Relaxed point defects in ZrSe3 (P21/m)

Each is one defect in a periodic cell, named by the atoms that it adds and removes. Nearby atoms may have rearranged, and its site needn't be the most stable one. Unless it was free, the lattice is the bulk crystal's, which may come from another functional.

One interstitial Zr atom (Se36Zr13, charge -3, atomic moments summing to 0.7 μB), loosely relaxed in r2SCAN+rVV10:
49
Lattice="4.1934 0 9.4093 10.8755 0 -0.0054 0 11.2872 0" pbc="T T T"
Zr 0.243 8.463 0.347
Se 7.339 2.826 1.53
Se 1.903 2.827 1.566
Se 4.952 2.821 1.589
Se 10.405 2.819 1.603
Se 4.872 6.584 1.64
Se 7.381 6.588 1.583
Se 1.996 6.731 1.589
Se 2.005 10.214 1.598
Se 4.868 10.347 1.635
Se 7.368 10.35 1.574
Se 10.009 6.57 1.812
Se 10.011 10.347 1.811
Zr 6.147 8.468 3.141
Zr 11.596 0.839 3.16
Zr 6.168 0.902 3.16
Zr 6.171 4.746 3.159
Zr 11.6 4.806 3.166
Zr 11.571 8.468 3.327
Se 3.458 0.897 4.221
Se 8.892 0.945 4.235
Se 3.454 4.748 4.221
Se 8.895 4.692 4.234
Se 3.466 8.466 4.267
Se 8.864 8.465 4.281
Se 11.63 2.824 5.128
Se 6.176 2.827 5.164
Se 6.222 6.542 5.153
Se 6.219 10.395 5.154
Se 11.64 6.542 5.26
Se 11.643 10.396 5.259
Zr 3.464 2.822 6.144
Zr 8.908 2.82 6.184
Zr 8.938 6.603 6.237
Zr 8.943 10.323 6.236
Zr 3.507 6.634 6.258
Zr 3.509 10.301 6.261
Se 5.234 8.469 7.313
Se 4.693 0.965 7.809
Se 10.127 0.967 7.818
Se 13.176 0.952 7.839
Se 4.696 4.699 7.805
Se 10.129 4.687 7.811
Se 10.231 8.463 7.79
Se 7.732 0.933 7.852
Se 7.74 4.694 7.863
Se 13.188 4.689 7.851
Se 7.826 8.464 7.859
Se 13.166 8.465 7.981

One interstitial Se atom (Se37Zr12, charge +2), loosely relaxed in r2SCAN+rVV10:
49
Lattice="4.1934 0 9.4093 10.8755 0 -0.0054 0 11.2872 0" pbc="T T T"
Se 1.745 6.16 1.002
Se 1.765 10.736 1.069
Se 7.398 6.549 1.517
Se 7.386 10.366 1.511
Se 1.942 2.812 1.602
Se 5.011 2.826 1.6
Se 7.384 2.813 1.564
Se 10.433 2.834 1.603
Se 5.045 6.548 1.595
Se 5.028 10.375 1.603
Se 10.427 6.612 1.776
Se 2.51 8.394 1.842
Se 10.424 10.332 1.774
Zr 6.211 0.948 3.212
Zr 6.216 4.695 3.214
Zr 6.241 8.465 3.171
Zr 11.618 0.985 3.255
Zr 11.616 4.657 3.254
Zr 11.446 8.48 3.673
Se 3.454 0.914 4.181
Se 8.904 0.934 4.223
Se 3.449 4.738 4.176
Se 8.906 4.7 4.223
Se 8.85 8.46 4.226
Se 3.586 8.472 4.252
Se 6.173 2.822 5.201
Se 11.599 2.838 5.244
Se 6.187 6.59 5.198
Se 6.18 10.347 5.196
Se 11.64 6.485 5.32
Se 11.634 10.476 5.327
Zr 3.443 2.818 6.147
Zr 8.88 2.82 6.202
Zr 3.481 6.548 6.238
Zr 8.874 6.559 6.231
Zr 3.473 10.393 6.247
Zr 8.874 10.375 6.231
Se 4.662 0.998 7.792
Se 7.691 0.955 7.841
Se 4.67 4.655 7.779
Se 7.696 4.696 7.839
Se 4.651 8.48 7.829
Se 7.693 8.469 7.816
Se 10.065 8.464 7.838
Se 13.152 8.468 7.822
Se 10.061 0.95 7.859
Se 13.166 0.97 7.866
Se 10.067 4.684 7.854
Se 13.175 4.689 7.862

One interstitial Se atom (Se37Zr12, charge +4), loosely relaxed in r2SCAN+rVV10:
49
Lattice="4.1934 0 9.4093 10.8755 0 -0.0054 0 11.2872 0" pbc="T T T"
Se 1.402 10.269 0.365
Se 5.144 10.935 0.846
Se 1.954 2.776 1.62
Se 7.378 2.817 1.565
Se 5.007 2.985 1.632
Se 1.965 6.587 1.636
Se 7.372 6.563 1.643
Se 10.456 2.811 1.671
Se 10.47 6.627 1.67
Se 5.013 6.736 1.681
Se 7.186 10.212 1.683
Se 10.345 10.356 1.721
Se 2.691 10.308 2.311
Zr 6.235 1.016 3.204
Zr 11.677 0.971 3.315
Zr 6.198 4.706 3.265
Zr 11.643 4.702 3.251
Zr 11.69 8.41 3.357
Zr 6.228 8.274 3.486
Se 3.558 0.949 4.244
Se 8.952 0.928 4.199
Se 3.452 4.686 4.242
Se 8.908 4.751 4.187
Se 8.928 8.452 4.203
Se 3.531 8.381 4.333
Se 6.194 2.825 5.236
Se 6.187 10.366 5.215
Se 11.609 2.799 5.304
Se 11.623 6.556 5.295
Se 11.669 10.361 5.307
Se 6.199 6.482 5.38
Zr 8.916 2.956 6.113
Zr 3.428 2.865 6.229
Zr 8.917 10.289 6.172
Zr 3.418 6.463 6.275
Zr 8.927 6.556 6.252
Zr 3.491 10.333 6.262
Se 7.747 0.997 7.651
Se 4.676 1.007 7.824
Se 10.117 4.661 7.84
Se 4.707 8.377 7.821
Se 10.131 8.413 7.818
Se 13.19 0.923 7.89
Se 4.65 4.661 7.88
Se 7.749 4.702 7.89
Se 13.15 4.666 7.949
Se 7.759 8.485 7.859
Se 13.225 8.462 7.961
Se 10.084 0.806 8.069

One interstitial Se atom (Se37Zr12, charge -2), relaxed in r2SCAN+rVV10:
49
Lattice="4.1934 0 9.4093 10.8755 0 -0.0054 0 11.2872 0" pbc="T T T"
Se 5.451 11.25 0.255
Se 1.856 2.787 1.569
Se 7.251 2.828 1.569
Se 1.912 6.579 1.636
Se 1.859 10.311 1.639
Se 7.448 10.298 1.635
Se 10.358 2.816 1.696
Se 4.988 6.552 1.711
Se 7.358 6.561 1.671
Se 10.401 6.558 1.653
Se 10.314 10.338 1.671
Se 4.894 2.956 1.753
Se 4.47 10.084 2.195
Zr 6.069 0.834 3.137
Zr 11.567 0.896 3.251
Zr 11.615 4.688 3.267
Zr 6.195 8.473 3.31
Zr 11.577 8.474 3.256
Zr 6.182 4.693 3.355
Se 8.848 0.922 4.237
Se 3.405 0.955 4.286
Se 3.441 4.693 4.302
Se 8.889 4.659 4.278
Se 8.891 8.484 4.288
Se 3.399 8.402 4.356
Se 6.156 2.738 5.232
Se 11.628 2.84 5.21
Se 11.625 10.307 5.237
Se 6.157 6.581 5.307
Se 11.596 6.564 5.26
Se 6.175 10.355 5.282
Zr 8.87 6.56 6.226
Zr 8.868 2.748 6.289
Zr 3.46 2.772 6.289
Zr 3.421 6.552 6.3
Zr 3.467 10.377 6.296
Zr 8.923 10.411 6.295
Se 10.522 1.039 7.432
Se 10.127 8.402 7.805
Se 4.73 0.924 7.858
Se 7.619 0.878 7.925
Se 13.132 0.941 7.869
Se 4.647 4.686 7.897
Se 7.697 4.675 7.9
Se 10.071 4.707 7.865
Se 13.137 4.664 7.931
Se 4.671 8.448 7.856
Se 7.762 8.448 7.935
Se 13.172 8.47 7.968

One interstitial Se atom (Se37Zr12, charge -4), loosely relaxed in r2SCAN+rVV10:
49
Lattice="4.1934 0 9.4093 10.8755 0 -0.0054 0 11.2872 0" pbc="T T T"
Se 4.679 0.248 1.134
Se 4.583 9.187 1.261
Se 1.927 2.736 1.587
Se 7.412 2.832 1.559
Se 10.41 2.81 1.639
Se 7.513 6.533 1.645
Se 10.341 6.5 1.649
Se 5.03 2.996 1.706
Se 4.968 6.364 1.723
Se 2.007 6.576 1.678
Se 1.825 10.298 1.668
Se 10.219 10.31 1.692
Se 7.548 10.313 1.775
Zr 6.198 0.904 3.162
Zr 11.557 0.863 3.235
Zr 11.65 4.684 3.23
Zr 6.212 8.41 3.151
Zr 11.544 8.427 3.207
Zr 6.294 4.697 3.309
Se 3.437 0.89 4.248
Se 8.912 0.949 4.226
Se 3.467 4.637 4.285
Se 8.95 4.635 4.273
Se 3.43 8.413 4.3
Se 8.917 8.397 4.255
Se 6.13 10.3 5.142
Se 6.192 2.784 5.211
Se 11.643 2.796 5.211
Se 11.629 6.543 5.239
Se 6.188 6.568 5.25
Se 11.604 10.288 5.217
Zr 3.45 6.548 6.235
Zr 8.909 6.532 6.21
Zr 8.9 10.36 6.188
Zr 3.45 2.721 6.265
Zr 8.9 2.721 6.271
Zr 3.456 10.342 6.261
Se 7.514 0.856 7.65
Se 10.227 0.908 7.726
Se 7.657 8.424 7.694
Se 4.766 0.903 7.782
Se 13.025 0.881 7.791
Se 10.069 8.436 7.815
Se 4.669 4.661 7.854
Se 7.704 4.655 7.889
Se 10.103 4.669 7.858
Se 13.147 4.65 7.881
Se 4.644 8.427 7.886
Se 13.119 8.422 7.864

One interstitial Se atom (Se37Zr12, charge +1, atomic moments summing to 0.7 μB), loosely relaxed in r2SCAN+rVV10:
49
Lattice="4.1934 0 9.4093 10.8755 0 -0.0054 0 11.2872 0" pbc="T T T"
Se 1.73 6.006 1.026
Se 1.801 10.852 1.209
Se 2.449 8.324 1.44
Se 7.354 10.368 1.54
Se 5.015 2.822 1.592
Se 7.387 2.814 1.604
Se 10.462 2.829 1.606
Se 5.014 6.569 1.63
Se 7.374 6.551 1.553
Se 4.989 10.356 1.637
Se 1.962 2.828 1.714
Se 10.437 6.597 1.773
Se 10.443 10.318 1.753
Zr 6.194 0.944 3.232
Zr 6.2 4.697 3.23
Zr 6.211 8.467 3.211
Zr 11.606 0.98 3.302
Zr 11.607 4.671 3.302
Zr 11.633 8.503 3.497
Se 3.456 0.917 4.211
Se 8.896 0.947 4.22
Se 3.448 4.739 4.199
Se 8.894 4.692 4.225
Se 8.906 8.457 4.196
Se 3.506 8.486 4.282
Se 6.171 2.822 5.213
Se 6.184 6.591 5.209
Se 6.186 10.349 5.213
Se 11.595 2.844 5.28
Se 11.641 6.56 5.298
Se 11.639 10.429 5.31
Zr 3.434 2.819 6.163
Zr 8.883 2.819 6.211
Zr 3.47 6.581 6.235
Zr 8.892 6.573 6.193
Zr 8.893 10.363 6.191
Zr 3.478 10.371 6.252
Se 4.669 4.649 7.742
Se 7.672 8.474 7.706
Se 7.707 0.94 7.84
Se 10.076 0.941 7.845
Se 4.664 0.998 7.795
Se 7.711 4.712 7.835
Se 10.08 4.695 7.838
Se 13.138 8.478 7.834
Se 13.17 0.965 7.88
Se 13.179 4.711 7.88
Se 4.636 8.475 7.892
Se 10.041 8.464 7.858

One interstitial Se atom (Se37Zr12, charge +3, atomic moments summing to 0.7 μB), loosely relaxed in r2SCAN+rVV10:
49
Lattice="4.1934 0 9.4093 10.8755 0 -0.0054 0 11.2872 0" pbc="T T T"
Se 1.385 9.983 0.39
Se 5.062 10.964 0.959
Se 1.954 2.795 1.615
Se 7.384 2.791 1.571
Se 5.016 2.997 1.623
Se 1.977 6.567 1.623
Se 10.484 6.637 1.648
Se 10.458 2.849 1.671
Se 7.389 6.558 1.654
Se 5.029 6.729 1.678
Se 7.134 10.196 1.678
Se 10.342 10.383 1.746
Se 2.665 10.457 2.3
Zr 6.216 1.015 3.227
Zr 11.68 1.018 3.322
Zr 6.221 4.694 3.267
Zr 11.652 4.721 3.263
Zr 11.706 8.445 3.306
Zr 6.227 8.268 3.495
Se 8.944 0.931 4.199
Se 3.474 4.667 4.237
Se 8.925 4.727 4.207
Se 8.927 8.445 4.216
Se 3.549 0.99 4.283
Se 3.529 8.381 4.312
Se 6.181 10.364 5.22
Se 6.218 2.836 5.251
Se 11.629 2.829 5.307
Se 11.625 6.583 5.27
Se 11.672 10.36 5.284
Se 6.214 6.461 5.364
Zr 8.933 2.903 6.166
Zr 3.408 6.472 6.239
Zr 8.933 6.546 6.248
Zr 8.908 10.3 6.175
Zr 3.458 2.854 6.272
Zr 3.482 10.339 6.252
Se 7.713 0.975 7.681
Se 4.693 8.311 7.69
Se 4.667 0.978 7.846
Se 10.141 4.685 7.84
Se 10.127 8.437 7.821
Se 13.176 0.927 7.895
Se 4.66 4.677 7.879
Se 7.772 4.696 7.911
Se 7.752 8.474 7.856
Se 13.216 8.469 7.937
Se 10.074 0.856 7.968
Se 13.16 4.679 7.961

One interstitial Se atom (Se37Zr12, charge -1, atomic moments summing to 0.7 μB), loosely relaxed in r2SCAN+rVV10:
49
Lattice="4.1934 0 9.4093 10.8755 0 -0.0054 0 11.2872 0" pbc="T T T"
Se 5.651 11.147 0.547
Se 1.865 2.815 1.569
Se 7.258 2.792 1.57
Se 1.912 6.588 1.612
Se 10.406 6.588 1.631
Se 1.855 10.339 1.595
Se 10.363 10.393 1.619
Se 4.9 2.914 1.729
Se 10.367 2.851 1.678
Se 4.979 6.534 1.723
Se 7.342 6.515 1.662
Se 7.506 10.171 1.733
Se 4.471 9.985 2.262
Zr 6.086 0.818 3.173
Zr 11.579 0.934 3.24
Zr 11.582 8.483 3.23
Zr 6.172 4.659 3.339
Zr 11.611 4.715 3.26
Zr 6.206 8.384 3.376
Se 8.836 0.945 4.205
Se 3.405 0.963 4.289
Se 3.435 4.702 4.292
Se 8.888 4.704 4.25
Se 3.384 8.419 4.341
Se 8.896 8.475 4.253
Se 6.151 2.747 5.239
Se 11.613 2.853 5.208
Se 11.608 10.334 5.214
Se 6.156 6.528 5.333
Se 11.595 6.591 5.252
Se 6.165 10.33 5.305
Zr 8.861 2.809 6.216
Zr 8.877 6.578 6.236
Zr 8.889 10.404 6.227
Zr 3.445 2.796 6.281
Zr 3.419 6.55 6.298
Zr 3.449 10.372 6.295
Se 10.364 1.035 7.468
Se 4.718 0.933 7.838
Se 10.076 4.711 7.845
Se 10.111 8.469 7.801
Se 7.697 0.918 7.89
Se 13.099 0.947 7.875
Se 4.636 4.688 7.898
Se 7.703 4.685 7.884
Se 13.129 4.684 7.93
Se 4.652 8.449 7.86
Se 7.744 8.47 7.911
Se 13.155 8.466 7.954

One interstitial Se atom (Se37Zr12, charge -3, atomic moments summing to 0.7 μB), loosely relaxed in r2SCAN+rVV10:
49
Lattice="4.1934 0 9.4093 10.8755 0 -0.0054 0 11.2872 0" pbc="T T T"
Se 4.629 0.237 1.181
Se 4.571 9.177 1.276
Se 7.39 2.824 1.532
Se 1.925 2.732 1.594
Se 10.425 2.809 1.636
Se 7.426 6.508 1.585
Se 10.41 6.505 1.64
Se 1.945 6.594 1.624
Se 5.029 3.005 1.679
Se 5.024 6.37 1.707
Se 1.818 10.297 1.66
Se 10.219 10.304 1.689
Se 7.536 10.306 1.782
Zr 6.184 0.918 3.156
Zr 11.557 0.857 3.238
Zr 6.213 8.433 3.167
Zr 11.55 8.46 3.239
Zr 6.287 4.661 3.338
Zr 11.658 4.661 3.253
Se 8.913 0.945 4.212
Se 8.922 8.39 4.24
Se 3.432 0.889 4.26
Se 3.48 4.649 4.274
Se 8.956 4.641 4.258
Se 3.424 8.421 4.305
Se 6.13 10.313 5.149
Se 6.189 2.767 5.234
Se 11.645 2.784 5.218
Se 11.636 6.54 5.24
Se 6.192 6.569 5.247
Se 11.603 10.302 5.243
Zr 8.914 6.537 6.201
Zr 3.453 6.557 6.235
Zr 8.897 10.356 6.172
Zr 3.459 2.72 6.259
Zr 8.913 2.721 6.254
Zr 3.448 10.342 6.266
Se 7.539 0.871 7.644
Se 10.212 0.892 7.719
Se 7.667 8.427 7.691
Se 4.738 0.888 7.819
Se 13.052 0.898 7.832
Se 4.676 4.66 7.845
Se 10.11 4.665 7.841
Se 10.059 8.437 7.805
Se 7.732 4.656 7.887
Se 13.172 4.652 7.882
Se 4.636 8.431 7.895
Se 13.131 8.427 7.886

Zr in place of one Se atom (Se35Zr13, charge +2), loosely relaxed in r2SCAN+rVV10:
48
Lattice="4.1934 0 9.4093 10.8755 0 -0.0054 0 11.2872 0" pbc="T T T"
Se 7.452 2.751 1.449
Se 1.949 2.775 1.523
Se 1.938 6.536 1.513
Se 7.417 6.544 1.541
Se 7.425 10.28 1.541
Se 5.044 6.546 1.607
Se 10.446 6.542 1.609
Se 1.971 10.294 1.555
Se 5.042 10.297 1.589
Se 10.473 10.305 1.601
Se 5.058 2.781 1.681
Se 10.457 2.792 1.686
Zr 6.253 0.832 3.204
Zr 11.69 0.877 3.198
Zr 6.26 4.718 3.233
Zr 11.667 4.698 3.202
Zr 6.247 8.429 3.203
Zr 11.668 8.415 3.208
Se 3.51 8.38 4.143
Se 3.539 0.937 4.174
Se 8.973 0.891 4.207
Se 8.962 4.648 4.205
Se 3.488 4.736 4.153
Se 8.942 8.404 4.192
Se 6.275 2.744 5.165
Se 11.682 6.534 5.216
Se 6.24 6.571 5.19
Se 6.198 10.323 5.232
Se 11.674 10.31 5.209
Se 11.698 2.757 5.273
Zr 3.677 2.927 6.084
Zr 3.481 10.248 6.059
Zr 8.9 2.782 6.203
Zr 8.937 6.532 6.194
Zr 3.545 6.588 6.198
Zr 8.909 10.258 6.157
Se 4.944 4.686 7.657
Se 7.685 0.933 7.779
Se 13.933 0.97 7.841
Se 7.682 4.629 7.79
Se 7.759 8.413 7.842
Se 10.129 8.402 7.791
Se 13.211 8.461 7.803
Se 4.705 8.552 7.784
Se 10.07 0.693 7.924
Se 10.189 4.698 7.857
Se 13.28 4.749 7.906
Zr 11.834 2.638 8.018

Zr in place of one Se atom (Se35Zr13, charge +4), relaxed in r2SCAN+rVV10:
48
Lattice="4.1934 0 9.4093 10.8755 0 -0.0054 0 11.2872 0" pbc="T T T"
Se 7.472 2.75 1.438
Se 1.952 2.78 1.544
Se 1.936 6.547 1.518
Se 1.969 10.293 1.522
Se 5.042 6.536 1.612
Se 7.414 6.525 1.555
Se 10.445 6.555 1.612
Se 5.043 10.292 1.605
Se 7.421 10.271 1.551
Se 10.473 10.318 1.574
Se 5.071 2.787 1.657
Se 10.46 2.797 1.706
Zr 6.262 0.836 3.199
Zr 11.696 0.856 3.183
Zr 6.257 4.719 3.237
Zr 11.663 4.714 3.204
Zr 6.247 8.416 3.206
Zr 11.663 8.439 3.191
Se 3.487 4.78 4.126
Se 3.507 8.384 4.12
Se 3.549 0.909 4.15
Se 8.972 0.892 4.204
Se 8.951 4.663 4.202
Se 8.938 8.41 4.17
Se 6.272 2.74 5.218
Se 6.228 6.55 5.222
Se 11.677 6.555 5.213
Se 6.194 10.324 5.231
Se 11.671 10.317 5.217
Se 11.713 2.733 5.302
Zr 3.664 2.921 5.932
Zr 3.474 10.202 6.027
Zr 8.94 2.792 6.136
Zr 8.903 10.235 6.135
Zr 3.527 6.622 6.176
Zr 8.941 6.573 6.167
Se 4.781 4.591 7.736
Se 7.706 0.961 7.758
Se 7.755 8.425 7.831
Se 10.126 8.399 7.793
Se 4.695 8.524 7.777
Se 13.199 8.501 7.799
Se 13.938 1.027 7.865
Se 7.811 4.631 7.877
Se 10.187 4.714 7.866
Se 10.02 0.667 7.974
Se 13.302 4.827 7.982
Zr 11.893 2.512 8.074

Zr in place of one Se atom (Se35Zr13, charge +6), relaxed in r2SCAN+rVV10:
48
Lattice="4.1934 0 9.4093 10.8755 0 -0.0054 0 11.2872 0" pbc="T T T"
Se 1.899 10.456 1.252
Se 5.056 10.498 1.276
Se 7.253 2.902 1.384
Se 1.792 2.861 1.462
Se 1.876 6.566 1.509
Se 5.025 6.585 1.529
Se 10.277 3.006 1.583
Se 7.395 6.528 1.574
Se 10.376 6.576 1.602
Se 10.425 10.318 1.631
Se 4.882 2.848 1.728
Se 7.388 10.267 1.683
Zr 11.362 1.142 3.089
Zr 6.432 1.108 3.151
Zr 6.179 4.724 3.234
Zr 11.601 4.74 3.226
Zr 6.214 8.349 3.178
Zr 11.592 8.374 3.151
Zr 3.473 10.43 3.418
Se 3.45 8.062 4.03
Se 8.899 0.982 4.202
Se 3.455 4.624 4.22
Se 8.888 4.74 4.215
Se 8.899 8.551 4.217
Se 5.582 10.555 5.019
Se 12.141 10.564 4.975
Se 6.129 2.815 5.209
Se 11.695 2.81 5.171
Se 6.172 6.63 5.241
Se 11.632 6.644 5.227
Zr 8.896 2.895 6.21
Zr 8.903 6.605 6.209
Zr 8.903 10.377 6.223
Zr 3.441 2.887 6.288
Zr 3.444 6.469 6.272
Zr 3.316 10.266 6.754
Se 10.164 0.972 7.701
Se 10.181 8.529 7.718
Se 4.682 0.977 7.834
Se 10.118 4.743 7.792
Se 4.727 8.301 7.824
Se 7.779 0.971 7.863
Se 4.666 4.656 7.856
Se 13.145 4.665 7.912
Se 7.745 4.75 7.884
Se 7.799 8.543 7.897
Se 13.156 1.042 8.097
Se 13.197 8.272 8.152

Zr in place of one Se atom (Se35Zr13, charge -2), loosely relaxed in r2SCAN+rVV10:
48
Lattice="4.1934 0 9.4093 10.8755 0 -0.0054 0 11.2872 0" pbc="T T T"
Zr 6.401 0.93 0.136
Se 7.285 6.575 1.444
Se 2.006 2.817 1.541
Se 10.395 2.826 1.538
Se 1.922 6.583 1.499
Se 10.401 10.337 1.538
Se 2.017 10.357 1.55
Se 4.783 2.686 1.605
Se 4.91 6.578 1.569
Se 10.424 6.586 1.55
Se 4.776 10.454 1.618
Se 7.648 2.73 1.698
Se 7.642 10.422 1.688
Zr 11.611 0.942 3.072
Zr 6.143 4.614 3.089
Zr 11.627 4.648 3.125
Zr 6.149 8.545 3.096
Zr 11.633 8.521 3.121
Zr 6.169 0.934 3.282
Se 8.864 4.765 4.086
Se 8.861 8.402 4.093
Se 8.905 0.936 4.178
Se 3.43 4.626 4.224
Se 3.432 8.528 4.224
Se 3.37 0.936 4.275
Se 6.149 6.577 5.081
Se 11.579 6.589 5.119
Se 6.163 2.824 5.203
Se 11.549 2.81 5.155
Se 6.153 10.334 5.207
Se 11.542 10.364 5.158
Zr 8.863 2.911 6.014
Zr 8.844 10.261 6.019
Zr 3.414 6.579 6.115
Zr 8.861 6.58 6.112
Zr 3.344 2.727 6.316
Zr 3.333 10.429 6.313
Se 4.76 0.93 7.651
Se 10.067 4.664 7.735
Se 7.665 8.456 7.746
Se 10.047 8.524 7.75
Se 8.502 0.945 7.78
Se 12.596 0.943 7.809
Se 4.605 4.712 7.779
Se 7.682 4.687 7.758
Se 13.104 4.739 7.839
Se 13.089 8.409 7.823
Se 4.592 8.462 7.791

Zr in place of one Se atom (Se35Zr13, charge -4, atomic moments summing to 1.3 μB), loosely relaxed in r2SCAN+rVV10:
48
Lattice="4.1934 0 9.4093 10.8755 0 -0.0054 0 11.2872 0" pbc="T T T"
Zr 6.38 0.938 0.173
Se 1.946 6.582 1.536
Se 7.305 6.574 1.486
Se 4.794 2.698 1.637
Se 2.015 2.816 1.576
Se 10.393 2.826 1.576
Se 4.934 6.579 1.582
Se 10.448 6.587 1.554
Se 10.405 10.339 1.574
Se 2.026 10.364 1.585
Se 4.786 10.454 1.647
Se 7.654 2.748 1.716
Se 7.647 10.414 1.692
Zr 11.618 0.943 3.112
Zr 6.156 4.607 3.129
Zr 6.166 8.558 3.13
Zr 11.636 4.65 3.159
Zr 11.644 8.518 3.156
Zr 6.194 0.937 3.299
Se 8.881 4.781 4.128
Se 8.883 8.392 4.126
Se 8.915 0.937 4.238
Se 3.386 0.94 4.331
Se 3.436 4.633 4.259
Se 3.442 8.521 4.265
Se 6.157 6.582 5.087
Se 11.593 6.591 5.129
Se 6.183 2.839 5.222
Se 11.563 2.812 5.177
Se 6.173 10.323 5.221
Se 11.561 10.365 5.179
Zr 8.876 2.957 6.085
Zr 8.861 10.217 6.082
Zr 3.421 6.573 6.202
Zr 8.873 6.586 6.214
Zr 3.359 2.755 6.383
Zr 3.353 10.412 6.381
Se 4.791 0.937 7.686
Se 7.588 4.699 7.733
Se 10.179 4.673 7.72
Se 7.58 8.461 7.725
Se 10.162 8.515 7.739
Se 8.499 0.941 7.81
Se 12.567 0.944 7.833
Se 4.688 4.716 7.772
Se 13.024 4.733 7.832
Se 13.026 8.424 7.828
Se 4.676 8.451 7.784

Zr in place of one Se atom (Se35Zr13, charge +3, atomic moments summing to 0.7 μB), loosely relaxed in r2SCAN+rVV10:
48
Lattice="4.1934 0 9.4093 10.8755 0 -0.0054 0 11.2872 0" pbc="T T T"
Se 7.461 2.752 1.444
Se 1.95 2.775 1.543
Se 1.937 6.549 1.519
Se 1.967 10.289 1.528
Se 7.417 10.279 1.548
Se 5.04 6.538 1.614
Se 7.412 6.528 1.551
Se 10.447 6.556 1.612
Se 5.039 10.299 1.603
Se 10.471 10.309 1.583
Se 5.063 2.787 1.651
Se 10.459 2.792 1.701
Zr 6.255 0.844 3.2
Zr 11.693 0.855 3.189
Zr 6.256 4.709 3.232
Zr 11.666 4.711 3.201
Zr 6.243 8.423 3.202
Zr 11.666 8.434 3.201
Se 3.488 4.753 4.139
Se 3.507 8.394 4.134
Se 3.546 0.923 4.16
Se 8.97 0.885 4.209
Se 8.956 4.654 4.206
Se 8.938 8.408 4.176
Se 6.276 2.745 5.201
Se 11.678 6.549 5.215
Se 6.233 6.557 5.205
Se 6.194 10.326 5.229
Se 11.671 10.314 5.22
Se 11.705 2.742 5.278
Zr 3.672 2.914 6.011
Zr 3.474 10.236 6.058
Zr 8.901 10.237 6.15
Zr 8.923 2.779 6.167
Zr 3.536 6.611 6.176
Zr 8.94 6.556 6.174
Se 4.86 4.656 7.701
Se 7.704 0.949 7.775
Se 13.961 1.008 7.842
Se 7.76 4.634 7.839
Se 7.756 8.412 7.842
Se 10.127 8.39 7.792
Se 4.697 8.538 7.782
Se 13.204 8.471 7.805
Se 10.053 0.663 7.937
Se 10.188 4.714 7.875
Se 13.308 4.776 7.945
Zr 11.845 2.585 8.031

Zr in place of one Se atom (Se35Zr13, charge +1, atomic moments summing to 0.7 μB), loosely relaxed in r2SCAN+rVV10:
48
Lattice="4.1934 0 9.4093 10.8755 0 -0.0054 0 11.2872 0" pbc="T T T"
Se 7.465 2.753 1.463
Se 1.94 6.542 1.533
Se 7.424 6.53 1.538
Se 7.415 10.302 1.529
Se 1.957 2.775 1.554
Se 5.068 2.787 1.633
Se 5.053 6.536 1.595
Se 10.451 6.541 1.622
Se 1.963 10.289 1.551
Se 5.035 10.316 1.58
Se 10.467 10.296 1.612
Se 10.467 2.796 1.697
Zr 6.247 0.851 3.204
Zr 11.688 0.867 3.213
Zr 6.267 4.701 3.225
Zr 11.674 4.698 3.23
Zr 6.246 8.433 3.176
Zr 11.664 8.417 3.224
Se 3.521 4.738 4.143
Se 3.511 8.383 4.143
Se 3.544 0.944 4.179
Se 8.962 0.889 4.225
Se 8.956 4.629 4.228
Se 8.937 8.409 4.215
Se 6.275 2.753 5.161
Se 11.685 6.542 5.224
Se 6.248 6.582 5.163
Se 6.185 10.317 5.204
Se 11.675 10.309 5.223
Se 11.708 2.746 5.259
Zr 3.721 2.953 6.111
Zr 3.483 10.261 6.067
Zr 8.934 6.506 6.212
Zr 3.58 6.576 6.204
Zr 8.881 10.288 6.198
Zr 8.839 2.759 6.291
Se 7.504 0.891 7.724
Se 5.043 4.697 7.679
Se 10.152 0.736 7.824
Se 14.029 0.99 7.843
Se 10.182 4.623 7.83
Se 7.554 4.67 7.767
Se 13.273 4.747 7.793
Se 10.119 8.398 7.804
Se 13.218 8.455 7.804
Se 4.708 8.561 7.799
Se 7.752 8.393 7.856
Zr 11.841 2.632 8.036

Zr in place of one Se atom (Se35Zr13, charge +5, atomic moments summing to 0.6 μB), relaxed in r2SCAN+rVV10:
48
Lattice="4.1934 0 9.4093 10.8755 0 -0.0054 0 11.2872 0" pbc="T T T"
Se 1.917 10.411 1.314
Se 5.036 10.42 1.326
Se 7.253 2.905 1.389
Se 1.811 2.839 1.495
Se 1.88 6.584 1.528
Se 5.006 6.582 1.548
Se 10.298 2.985 1.586
Se 7.38 6.546 1.553
Se 10.38 6.587 1.611
Se 7.403 10.296 1.627
Se 10.418 10.328 1.614
Se 4.883 2.816 1.73
Zr 6.442 1.069 3.146
Zr 11.363 1.099 3.114
Zr 6.173 4.727 3.225
Zr 11.603 4.741 3.225
Zr 6.218 8.384 3.167
Zr 11.592 8.402 3.171
Zr 3.464 10.538 3.478
Se 3.461 8.142 4.093
Se 8.899 0.98 4.196
Se 3.452 4.639 4.221
Se 8.887 4.731 4.209
Se 8.894 8.54 4.211
Se 5.725 10.511 5.046
Se 12.063 10.536 5.027
Se 6.124 2.813 5.193
Se 11.697 2.814 5.175
Se 6.168 6.629 5.224
Se 11.628 6.64 5.228
Zr 8.892 2.886 6.21
Zr 8.892 6.606 6.198
Zr 8.877 10.377 6.204
Zr 3.446 2.902 6.298
Zr 3.448 6.488 6.28
Zr 3.426 10.259 6.627
Se 10.14 0.958 7.714
Se 10.141 8.531 7.727
Se 4.686 0.993 7.831
Se 10.111 4.742 7.788
Se 7.759 0.968 7.853
Se 4.673 4.671 7.865
Se 7.739 4.743 7.877
Se 13.153 4.674 7.927
Se 4.704 8.301 7.888
Se 7.76 8.534 7.864
Se 13.166 1.002 8.003
Se 13.172 8.307 8.048
